Relaxed structures from a DFT study of these cases:
- an O vacancy near the interface of amorphous Al2O3 on amorphous In3GaZn2O8
- an O vacancy with added N near the interface of amorphous Al2O3 on amorphous In3GaZn2O8

They can include metastable forms and reference structures, such as a clean host or a free molecule. Learned potentials proposed many of the starting structures, and made any amorphous part.

A periodic cell (Al52Ga10In30NO157Zn20, net moment 1 μB), relaxed in r2SCAN:
270
Lattice="11 0 0 0 11 0 0 0 26.1985" pbc="T T T"
O 7.562 9.49 0.224
O 0.334 10.076 0.203
In 8.263 3.519 0.383
In 2.532 3.713 0.648
N 5.519 7.09 0.57
Zn 6.948 0.25 0.807
Zn 3.611 0.327 0.767
O 9.213 5.195 1.008
Ga 5.688 5.209 1.064
In 3.451 7.443 1.101
O 1.311 7.724 1.149
In 9.4 9.105 1.086
O 5.968 3.209 1.17
In 0.09 6.015 1.427
O 3.801 5.154 1.473
Zn 0.032 2.395 1.634
O 9.163 2.232 1.71
O 3.26 9.68 1.748
O 3.282 2.016 1.917
Zn 1.331 9.722 1.959
O 1.004 3.963 2.273
O 5.856 0.116 2.415
O 9.441 7.489 2.412
O 0.851 0.777 2.574
O 8.85 10.514 2.575
Zn 8.437 5.733 2.712
In 5.317 2.114 2.803
O 6.505 5.662 2.774
O 3.919 7.257 3.18
Zn 4.096 5.177 3.44
Ga 10.313 0.079 3.531
Ga 2.332 1.525 3.476
Zn 8.856 2.732 3.532
O 0.563 6.502 3.618
O 0.239 9.429 3.635
In 4.266 9.441 3.578
O 7.151 1.968 3.943
O 9.423 4.509 4.015
Ga 10.187 7.726 4.125
In 7.257 10.699 4.145
O 4.703 3.517 4.223
O 6.146 8.922 4.201
O 3.556 0.368 4.277
In 0.635 4.423 4.322
Zn 2.3 7.116 4.303
O 10.035 1.51 4.605
In 6.407 6.888 4.589
O 2.638 5.284 4.846
O 1.768 2.568 4.887
O 8.534 7.132 5.022
O 2.941 8.712 5.235
Zn 1.174 9.483 5.38
In 6.312 2.874 5.638
O 8.854 10.163 5.562
O 6.843 4.992 5.694
O 10.846 8.089 5.905
O 6.346 0.483 5.986
Zn 4.311 0.494 6.051
In 8.951 4.997 6.066
In 3.147 3.877 6.194
O 0.097 4.835 6.313
O 5.154 6.932 6.288
In 9.158 1.044 6.474
Zn 1.179 1.582 6.523
O 4.516 2.364 6.624
O 8.134 2.95 6.75
In 8.879 8.412 6.852
O 1.193 10.651 6.865
Zn 0.386 6.56 7.074
In 3.88 8.255 7.138
Zn 5.86 5.476 7.331
O 10.619 1.962 7.529
O 4.295 10.299 7.616
O 2.121 2.835 7.734
O 9.363 6.429 7.663
O 1.784 7.754 7.878
O 7.167 8.736 7.997
In 6.428 10.755 8.003
O 4.171 4.713 8.083
Ga 0.935 9.467 8.22
O 8.358 0.543 8.379
In 3.995 2.546 8.707
O 10.178 9.156 8.792
O 5.949 1.71 8.912
In 7.784 2.768 8.853
O 6.833 4.817 8.924
In 0.384 3.023 9.096
Zn 8.641 5.595 9.258
O 4.368 8.034 9.253
O 9.45 3.848 9.704
Zn 2.288 7.499 9.823
O 1.81 9.654 9.845
In 6.567 8.169 9.93
In 3.948 10.114 9.87
O 3.249 1.082 10.004
In 4.83 5.198 10.058
In 9.277 0.067 10.162
O 6.071 10.214 10.194
Ga 10.163 8.046 10.339
O 10.849 1.354 10.395
O 1.84 3.736 10.391
O 8.509 7.198 10.414
O 0.536 6.9 10.62
Zn 1.487 0.438 10.666
O 4.638 3.244 10.723
Zn 5.964 1.625 10.915
O 7.961 1.661 10.87
O 3.21 6.303 11.062
O 6.022 6.489 11.161
O 9.859 9.513 11.514
Ga 3.005 2.743 11.564
In 9.249 2.938 11.844
In 1.435 5.304 11.846
O 3.733 9.535 12.002
Zn 7.883 6.373 12.142
O 2.104 1.288 12.323
In 4.491 7.479 12.295
O 10.845 4.011 12.43
O 7.967 4.519 12.599
O 5.306 1.234 12.678
O 6.254 8.579 12.661
O 2.9 4.072 12.847
Zn 5.522 10.351 12.773
O 10.013 1.394 13.292
Ga 9.922 8.961 13.292
O 8.704 7.559 13.493
Ga 0.832 1.441 13.597
In 2.456 9.477 13.635
O 0.625 8.381 13.72
O 0.917 5.662 14.027
O 3.398 7.539 13.998
Ga 5.889 2.053 14.191
O 5.68 3.899 14.236
Al 10.957 4.225 14.158
Al 7.528 4.21 14.28
Zn 3.845 4.486 14.362
O 7.699 2.41 14.465
In 7.135 8.517 14.566
O 1.306 10.951 14.572
O 0.927 2.879 14.734
O 6.348 10.463 14.659
O 9.401 9.919 14.812
Al 0.753 7.097 14.942
O 9.446 4.49 15.049
In 9.144 1.075 15.205
O 7.278 5.704 15.346
O 3.067 9.4 15.712
Al 3.638 7.649 15.841
O 5.24 1.579 15.917
O 4.043 5.778 15.888
Al 8.965 5.982 15.95
O 10.209 7.259 15.853
O 5.616 7.692 15.926
O 1.92 6.907 16.22
Al 6.142 0.072 16.277
O 3.002 3.537 16.273
Al 9.762 8.963 16.303
Al 1.818 10.534 16.261
Al 5.762 5.864 16.377
Al 1.223 2.652 16.493
O 8.076 8.462 16.615
O 10.385 2.067 16.689
Al 2.369 5.207 16.677
O 7.826 0.4 16.783
O 2.056 1.154 16.871
Al 4.534 2.881 16.94
O 0.28 9.734 16.929
O 0.639 4.331 17.023
O 5.727 4.194 17.212
Al 9.771 3.599 17.369
O 5.491 9.862 17.384
O 8.882 5.185 17.535
Al 6.527 8.289 17.476
O 8.031 2.905 17.809
O 3.852 7.769 17.855
O 6.604 6.427 17.956
Al 7.253 4.475 18.105
O 2.582 10.276 18.212
Al 7.91 1.249 18.329
Al 4.078 9.424 18.331
O 4.196 2.054 18.441
O 2.54 5.321 18.433
Al 2.534 1.156 18.7
Al 0.822 9.643 18.665
O 1.422 2.598 18.796
Al 2.693 6.983 18.93
Al 1.097 4.396 19.067
O 6.458 0.646 19.156
O 10.188 3.518 19.168
O 1.314 8.025 19.151
O 6.806 8.579 19.234
O 10.136 9.121 19.266
O 9.317 0.913 19.355
O 0.031 5.781 19.441
Al 10.875 1.879 19.526
O 0.777 0.23 19.555
Al 7.195 6.847 19.68
O 7.478 4.776 19.863
Al 9.419 5.067 19.936
Al 10.649 7.467 19.9
Al 5.06 1.596 19.954
O 8.907 6.84 20.023
O 4.51 9.408 20.129
Al 6.363 10.04 20.271
Al 9.465 10.385 20.255
O 3.329 0.932 20.395
O 3.405 6.818 20.533
O 1.835 4.341 20.893
O 5.908 6.443 20.862
O 5.872 2.895 20.961
O 7.953 10.253 21.058
O 0.425 1.93 21.267
Al 6.121 4.691 21.311
Al 4.797 7.821 21.268
O 5.549 0.42 21.373
Al 0.943 0.215 21.459
Al 3.782 10.544 21.468
O 9.817 4.662 21.618
Al 2.922 5.54 21.641
O 0.131 7.458 21.615
O 2.078 9.849 21.554
O 10.398 10.431 21.73
O 6.138 8.837 21.95
Al 1.36 3.122 22.077
Al 6.481 1.733 22.286
O 4.351 4.659 22.256
Al 1.678 8.176 22.395
Al 0.089 5.776 22.51
O 3.614 8.241 22.595
Al 7.527 9.61 22.643
O 8.14 2.327 22.678
O 7.156 4.898 22.819
O 1.855 6.325 22.805
O 2.75 2.436 22.993
Al 8.796 4.124 22.969
O 0.622 4.062 23.325
O 3.962 10.934 23.286
O 1.001 0.441 23.428
Al 10.417 10.02 23.424
Al 4.115 3.43 23.521
O 8.944 8.923 23.459
O 7.02 0.123 23.553
O 5.552 2.399 23.675
O 9.801 5.898 23.758
Al 2.634 0.882 23.878
O 0.7 8.823 23.852
Al 8.505 1.505 24.243
Al 4.105 7.95 24.242
Al 6.525 5.746 24.266
O 4.971 6.463 24.296
Al 5.398 10.846 24.339
Al 9.229 7.396 24.397
O 9.81 0.34 24.557
O 9.324 3.369 24.588
O 7.539 7.111 24.805
O 5.381 9.135 24.781
Al 0.051 3.855 24.956
O 3.979 3.402 25.3
O 2.762 8.113 25.34
Al 0.512 0.614 25.356
O 6.571 4.505 25.52
O 2.333 0.635 25.555
Al 5.679 2.623 25.584
Al 0.978 8.425 25.621
O 7.443 1.784 25.653
O 5.167 0.79 25.827
O 10.226 7.782 25.792
Al 6.551 8.237 25.773
O 0.435 2.337 25.865
O 0.991 4.954 25.968

A periodic cell (Al52Ga10In30NO157Zn20, charge +3), relaxed in r2SCAN:
270
Lattice="11 0 0 0 11 0 0 0 26.1985" pbc="T T T"
O 0.539 10.183 0.105
In 9.042 3.031 0.175
In 2.135 3.232 0.327
O 7.406 9.294 0.293
N 5.256 7.017 0.409
Zn 3.559 0.396 0.734
Zn 6.869 0.15 0.771
O 5.263 5.893 0.923
In 3.251 7.75 1.041
O 1.174 7.769 1.091
O 5.982 3.03 1.202
Ga 6.798 4.697 1.236
O 8.665 4.802 1.235
In 9.179 8.846 1.271
In 0.17 5.931 1.492
O 3.211 9.766 1.749
O 3.232 1.983 1.93
O 9.187 1.959 1.903
Zn 0.067 2.059 1.972
Zn 1.206 9.832 1.955
O 0.954 3.891 2.154
O 9.586 7.118 2.386
O 5.876 10.95 2.424
O 8.868 10.26 2.731
In 5.341 1.936 2.825
O 0.918 0.592 2.865
O 3.913 7.143 2.917
O 6.653 5.604 2.984
Zn 8.618 5.505 3.188
Zn 4.579 5.271 3.534
In 4.355 9.433 3.531
Ga 2.438 1.434 3.562
O 0.75 6.389 3.593
Zn 8.909 2.562 3.675
O 0.292 9.238 3.672
Ga 10.205 10.751 3.938
O 7.182 1.819 4.024
O 4.925 3.488 4.061
Ga 10.384 7.585 4.141
O 6.172 8.803 4.227
In 7.256 10.599 4.237
O 3.777 0.379 4.284
O 9.68 4.275 4.292
In 0.906 4.361 4.262
Zn 2.503 7 4.315
O 10.122 1.383 4.75
O 2.955 5.184 4.718
In 6.659 6.869 4.835
O 1.85 2.534 4.9
O 8.718 7.195 4.941
O 3.055 8.663 5.152
Zn 1.304 9.391 5.444
O 9.033 10.107 5.539
In 6.306 2.953 5.596
O 7.149 4.967 5.841
O 0.02 7.95 5.925
O 6.418 0.327 6.065
Zn 4.421 0.527 6.124
O 5.13 6.741 6.248
In 2.936 4.007 6.436
In 9.37 4.379 6.413
O 0.789 4.798 6.36
Zn 1.066 1.623 6.481
In 9.207 0.958 6.624
O 4.492 2.447 6.569
O 0.954 10.678 6.829
O 7.983 2.728 6.851
In 9.082 8.23 6.872
Zn 0.599 6.509 7.138
In 3.991 8.189 7.115
O 10.482 2.554 7.261
Zn 5.924 5.352 7.357
O 9.599 6.104 7.633
O 4.332 10.227 7.609
O 2.111 2.589 7.846
O 7.267 8.558 7.845
O 1.932 7.792 7.861
In 6.543 10.627 8.035
O 4.158 4.673 8.122
Ga 0.972 9.468 8.224
O 8.469 0.457 8.504
In 4.044 2.445 8.691
O 10.26 8.908 8.68
O 5.96 1.586 8.948
In 7.715 2.718 8.96
O 6.843 4.775 8.989
In 0.379 2.972 9.14
O 4.489 7.914 9.202
Zn 8.694 5.512 9.282
O 9.421 3.743 9.801
Zn 2.28 7.493 9.835
In 6.624 8.017 9.8
O 1.883 9.59 9.823
In 4.05 10.007 9.842
O 10.982 1.087 9.995
O 3.421 0.978 10.053
In 4.778 5.217 10.082
O 6.199 10.052 10.119
Ga 10.173 8.009 10.323
In 9.225 0.146 10.422
O 1.78 3.771 10.423
O 8.537 7.124 10.386
Zn 1.625 0.393 10.621
O 0.542 6.876 10.636
O 4.601 3.246 10.701
Zn 5.842 1.596 10.941
O 7.887 1.693 10.983
O 3.195 6.326 11.083
O 6.021 6.478 11.18
O 9.847 9.471 11.502
Ga 2.977 2.805 11.57
In 1.387 5.329 11.896
In 9.094 3.059 11.986
O 3.754 9.534 11.977
Zn 7.829 6.462 12.177
O 2.038 1.355 12.255
In 4.506 7.483 12.31
O 10.758 4.072 12.517
O 5.245 1.233 12.708
O 7.901 4.628 12.707
O 6.243 8.585 12.715
Zn 5.483 10.349 12.829
O 2.87 4.112 12.857
O 9.964 1.372 13.189
Ga 9.904 8.969 13.3
Ga 0.784 1.483 13.546
O 8.695 7.575 13.534
In 2.431 9.486 13.581
O 0.603 8.386 13.699
O 3.363 7.573 13.983
O 0.929 5.668 14.119
Ga 5.869 2.061 14.194
Al 10.921 4.268 14.249
O 5.623 3.906 14.288
O 7.695 2.455 14.423
Al 7.427 4.256 14.353
Zn 3.796 4.52 14.38
O 1.259 10.969 14.48
In 7.128 8.576 14.586
O 0.846 2.864 14.747
O 6.348 10.532 14.664
O 9.356 9.959 14.798
Al 0.723 7.148 14.959
In 9.139 1.115 15.188
O 9.437 4.502 15.231
O 7.238 5.73 15.415
O 3.052 9.474 15.67
Al 3.604 7.717 15.816
O 5.225 1.635 15.927
O 3.986 5.837 15.877
O 10.188 7.323 15.875
O 5.581 7.748 15.918
Al 8.914 6.084 16.01
O 1.89 7.008 16.237
Al 1.772 10.588 16.165
Al 6.127 0.137 16.277
O 2.944 3.594 16.256
Al 9.724 9.024 16.302
Al 5.689 5.925 16.392
Al 1.188 2.692 16.521
Al 2.292 5.272 16.625
O 8.048 8.48 16.621
O 10.346 2.107 16.724
O 7.81 0.461 16.783
O 2.036 1.178 16.813
Al 4.485 2.944 16.913
O 0.248 9.809 16.868
O 0.581 4.419 16.971
Al 9.742 3.728 17.244
O 5.657 4.261 17.235
O 5.476 9.935 17.384
Al 6.477 8.346 17.461
O 8.873 5.315 17.619
O 8.005 3.016 17.74
O 3.827 7.854 17.81
O 6.544 6.488 17.961
Al 7.208 4.562 18.083
O 2.533 10.322 18.219
Al 7.869 1.369 18.29
Al 4.04 9.504 18.286
O 4.123 2.099 18.403
O 2.436 5.409 18.382
Al 2.481 1.193 18.64
Al 0.771 9.714 18.593
O 1.37 2.651 18.674
Al 2.638 7.067 18.835
O 1.199 8.046 19.044
O 6.412 0.766 19.15
O 10.189 3.65 19.123
Al 1.101 4.436 19.104
O 6.76 8.648 19.223
O 10.063 9.236 19.19
O 9.247 1.045 19.358
Al 10.822 1.968 19.429
O 0.712 0.307 19.484
Al 7.158 6.922 19.644
Al 4.969 1.68 19.909
O 7.412 4.818 19.853
Al 9.334 5.097 19.923
O 8.893 6.885 19.898
Al 10.577 7.596 19.851
O 0.112 5.788 19.951
O 4.475 9.514 20.094
Al 6.313 10.147 20.197
Al 9.412 10.495 20.205
O 3.252 1.012 20.384
O 3.447 6.882 20.392
O 2.08 4.258 20.737
O 5.745 2.998 20.937
O 5.908 6.526 20.867
O 7.896 10.312 21.012
O 0.427 2.033 21.19
Al 4.755 7.898 21.18
Al 6.064 4.783 21.266
Al 0.911 0.313 21.35
O 5.481 0.503 21.378
Al 3.733 10.622 21.443
Al 2.952 5.6 21.498
O 2.03 9.942 21.526
O 10.976 7.78 21.553
O 9.559 4.75 21.665
O 10.348 10.589 21.68
O 6.052 8.881 21.939
Al 1.44 3.19 21.965
Al 0.043 5.952 22.064
Al 6.298 1.868 22.234
O 4.337 4.816 22.345
Al 1.594 8.287 22.311
O 1.782 6.465 22.463
O 3.575 8.266 22.536
Al 7.477 9.58 22.541
O 8.018 2.181 22.725
O 7.067 4.822 22.783
Al 8.612 3.894 22.852
O 2.756 2.526 22.973
O 0.698 4.282 23.049
Al 10.401 10.059 23.332
O 3.872 10.964 23.306
O 8.896 8.961 23.361
O 0.961 0.51 23.473
Al 4.07 3.543 23.578
O 6.931 10.952 23.617
O 5.474 2.432 23.705
O 10.256 6.266 23.727
Al 2.586 1.005 23.847
O 0.645 8.88 23.81
Al 8.227 1.079 24.151
Al 4.02 7.979 24.177
Al 6.554 5.627 24.276
Al 9.264 7.531 24.338
O 9.387 3.833 24.45
Al 5.29 10.827 24.354
O 9.736 0.283 24.509
Al 10.891 4.79 24.473
O 5.097 6.615 24.458
O 7.615 7.002 24.772
O 5.244 9.136 24.846
O 2.654 8.123 25.249
Al 0.42 0.681 25.313
O 3.915 3.535 25.359
O 6.624 4.353 25.453
O 2.307 1.127 25.565
O 7.535 1.703 25.636
Al 5.731 2.695 25.616
Al 6.488 8.121 25.588
Al 0.871 8.535 25.581
O 5.168 0.803 25.83
O 10.098 7.968 25.812
O 0.845 4.983 25.919
O 0.11 2.234 26.127

A periodic cell (Al52Ga10In30NO157Zn20, charge +2, net moment 1 μB), relaxed in r2SCAN:
270
Lattice="11 0 0 0 11 0 0 0 26.1985" pbc="T T T"
O 0.573 10.194 0.079
In 8.938 3.063 0.183
In 2.15 3.244 0.32
O 7.453 9.342 0.257
N 5.324 7.177 0.616
Zn 3.554 0.409 0.72
Zn 6.86 0.159 0.758
O 5.151 5.882 0.891
In 3.336 7.787 1.042
O 1.236 7.803 1.108
O 5.958 3.037 1.163
Ga 6.662 4.776 1.165
O 8.539 4.839 1.195
In 9.177 8.853 1.286
In 0.246 5.983 1.536
O 3.208 9.808 1.766
O 3.221 1.996 1.923
O 9.18 2.001 1.903
Zn 0.061 2.089 1.93
Zn 1.212 9.832 1.946
O 0.96 3.909 2.175
O 9.599 7.118 2.397
O 5.886 10.982 2.424
O 8.87 10.281 2.733
O 0.895 0.61 2.845
In 5.343 1.969 2.804
O 6.642 5.64 3.015
O 3.867 7.201 2.999
Zn 8.592 5.477 3.106
Ga 2.426 1.438 3.55
Zn 4.574 5.326 3.474
In 4.336 9.424 3.547
O 0.746 6.413 3.64
Zn 8.905 2.589 3.676
O 0.285 9.253 3.682
Ga 10.215 10.785 3.92
O 7.177 1.85 4.032
O 4.916 3.53 4.031
Ga 10.364 7.601 4.165
In 7.249 10.623 4.228
O 3.754 0.381 4.29
O 9.667 4.311 4.284
In 0.901 4.37 4.274
O 6.162 8.837 4.254
Zn 2.492 7.017 4.382
O 10.124 1.412 4.745
O 2.954 5.192 4.731
In 6.654 6.885 4.814
O 1.847 2.538 4.898
O 8.704 7.258 4.974
O 3.045 8.693 5.211
Zn 1.289 9.419 5.447
O 9.031 10.137 5.541
In 6.296 3.013 5.572
O 7.152 4.999 5.862
O 0.016 7.978 5.951
O 6.42 0.336 6.07
Zn 4.429 0.548 6.112
O 5.16 6.793 6.286
In 2.94 4.016 6.432
In 9.353 4.414 6.404
O 0.771 4.808 6.372
Zn 1.053 1.635 6.473
In 9.181 0.987 6.604
O 4.503 2.471 6.563
O 7.97 2.753 6.843
O 0.951 10.695 6.847
In 9.069 8.267 6.882
Zn 0.593 6.524 7.142
In 3.996 8.224 7.139
O 10.472 2.564 7.261
Zn 5.928 5.388 7.373
O 9.593 6.128 7.644
O 4.33 10.27 7.634
O 2.114 2.599 7.835
O 1.931 7.798 7.884
O 7.275 8.595 7.898
In 6.534 10.649 8.041
O 4.159 4.687 8.132
Ga 0.972 9.473 8.227
O 8.463 0.482 8.495
In 4.046 2.464 8.687
O 10.255 8.937 8.705
O 5.958 1.602 8.951
In 7.72 2.727 8.951
O 6.843 4.782 9
In 0.38 2.983 9.128
O 4.484 7.962 9.237
Zn 8.689 5.527 9.283
O 9.423 3.756 9.797
Zn 2.298 7.505 9.846
In 6.623 8.056 9.845
O 1.881 9.61 9.831
In 4.042 10.05 9.862
O 10.961 1.121 10.026
O 3.39 1.022 10.072
In 4.797 5.211 10.093
O 6.194 10.097 10.149
Ga 10.184 8.009 10.332
In 9.22 0.129 10.399
O 1.792 3.753 10.418
O 8.542 7.134 10.398
Zn 1.594 0.397 10.633
O 0.557 6.881 10.647
O 4.62 3.247 10.708
Zn 5.868 1.61 10.946
O 7.899 1.689 10.978
O 3.207 6.32 11.087
O 6.029 6.483 11.189
O 9.856 9.475 11.509
Ga 2.99 2.765 11.556
In 1.41 5.312 11.888
In 9.117 3.046 11.969
O 3.754 9.541 11.988
Zn 7.844 6.444 12.176
O 2.039 1.329 12.274
In 4.509 7.489 12.312
O 10.771 4.071 12.503
O 5.246 1.236 12.707
O 7.909 4.608 12.689
O 6.253 8.591 12.703
O 2.88 4.079 12.847
Zn 5.492 10.354 12.825
O 9.969 1.371 13.199
Ga 9.912 8.963 13.304
O 8.7 7.57 13.527
Ga 0.787 1.47 13.563
In 2.432 9.49 13.594
O 0.609 8.379 13.705
O 3.366 7.572 13.982
O 0.941 5.659 14.115
Ga 5.874 2.059 14.195
Al 10.926 4.263 14.234
O 5.638 3.904 14.276
Al 7.448 4.247 14.344
O 7.698 2.444 14.426
Zn 3.804 4.498 14.368
O 1.256 10.961 14.506
In 7.134 8.567 14.583
O 0.855 2.867 14.744
O 6.356 10.526 14.658
O 9.363 9.946 14.802
Al 0.73 7.136 14.961
In 9.135 1.1 15.188
O 9.436 4.5 15.198
O 7.245 5.727 15.396
O 3.054 9.463 15.673
Al 3.614 7.708 15.817
O 5.228 1.624 15.923
O 4 5.827 15.859
O 10.192 7.308 15.875
O 5.588 7.738 15.906
Al 8.921 6.063 16.005
O 2.955 3.582 16.242
O 1.899 6.99 16.236
Al 1.782 10.578 16.194
Al 6.127 0.124 16.276
Al 9.731 9.012 16.31
Al 5.703 5.913 16.382
Al 1.184 2.681 16.515
Al 2.325 5.26 16.621
O 8.051 8.471 16.616
O 10.343 2.095 16.705
O 7.812 0.44 16.781
O 2.038 1.18 16.818
Al 4.489 2.93 16.914
O 0.25 9.8 16.884
O 0.592 4.396 16.993
O 5.663 4.249 17.223
Al 9.724 3.685 17.278
O 5.467 9.918 17.367
Al 6.478 8.335 17.457
O 8.859 5.28 17.603
O 7.987 2.98 17.743
O 3.833 7.838 17.806
O 6.549 6.476 17.95
Al 7.205 4.537 18.089
O 2.537 10.323 18.201
Al 7.868 1.332 18.3
Al 4.04 9.49 18.291
O 4.132 2.091 18.404
O 2.486 5.382 18.373
Al 0.781 9.713 18.615
Al 2.485 1.19 18.654
O 1.366 2.638 18.695
Al 2.639 7.05 18.832
Al 1.067 4.445 19.02
O 6.413 0.718 19.143
O 10.151 3.595 19.13
O 1.238 8.069 19.063
O 6.761 8.637 19.21
O 10.076 9.209 19.196
O 9.253 1.004 19.357
O 0.72 0.298 19.514
Al 10.823 1.948 19.461
O 0.039 5.814 19.613
Al 7.151 6.912 19.646
O 7.428 4.808 19.848
Al 10.589 7.557 19.826
Al 4.985 1.643 19.905
Al 9.355 5.117 19.897
O 8.869 6.899 19.951
O 4.466 9.489 20.088
Al 6.313 10.106 20.224
Al 9.416 10.46 20.215
O 3.271 0.988 20.377
O 3.408 6.88 20.41
O 1.911 4.33 20.754
O 5.879 6.499 20.83
O 5.795 2.956 20.9
O 7.905 10.288 21.026
O 0.392 2.017 21.222
Al 6.055 4.757 21.248
Al 4.746 7.871 21.187
Al 0.897 0.302 21.405
O 5.488 0.472 21.376
Al 3.727 10.588 21.45
Al 2.927 5.582 21.492
O 0.038 7.659 21.536
O 2.018 9.931 21.52
O 9.658 4.774 21.655
O 10.348 10.531 21.696
O 6.067 8.862 21.894
Al 1.383 3.201 21.986
Al 6.319 1.841 22.219
O 4.32 4.723 22.213
Al 0.078 5.94 22.233
Al 1.637 8.271 22.316
O 3.579 8.313 22.526
O 1.835 6.442 22.562
Al 7.478 9.544 22.552
O 8.041 2.173 22.708
O 7.102 4.821 22.738
Al 8.64 3.899 22.82
O 2.743 2.53 22.934
O 0.704 4.268 23.144
Al 10.383 10.006 23.35
O 3.874 10.967 23.304
O 8.893 8.907 23.376
O 0.978 0.515 23.455
Al 4.074 3.54 23.532
O 6.937 10.938 23.603
O 5.475 2.425 23.667
Al 2.601 1.024 23.839
O 10.243 6.24 23.826
O 0.656 8.857 23.8
Al 8.236 1.07 24.138
Al 6.531 5.616 24.242
O 5.064 6.501 24.191
Al 4.052 7.887 24.152
Al 5.292 10.774 24.343
O 9.368 3.802 24.444
Al 9.229 7.507 24.415
O 9.743 0.264 24.493
Al 10.868 4.741 24.564
O 7.587 6.979 24.835
O 5.277 9.078 24.807
O 2.685 8.095 25.236
Al 0.42 0.697 25.296
O 3.905 3.502 25.313
O 6.63 4.309 25.389
O 2.297 1.154 25.554
O 7.524 1.674 25.622
Al 5.714 2.689 25.575
Al 0.916 8.534 25.578
Al 6.48 8.11 25.682
O 5.156 0.778 25.803
O 10.126 7.982 25.84
O 0.857 4.995 25.969
O 0.083 2.259 26.101
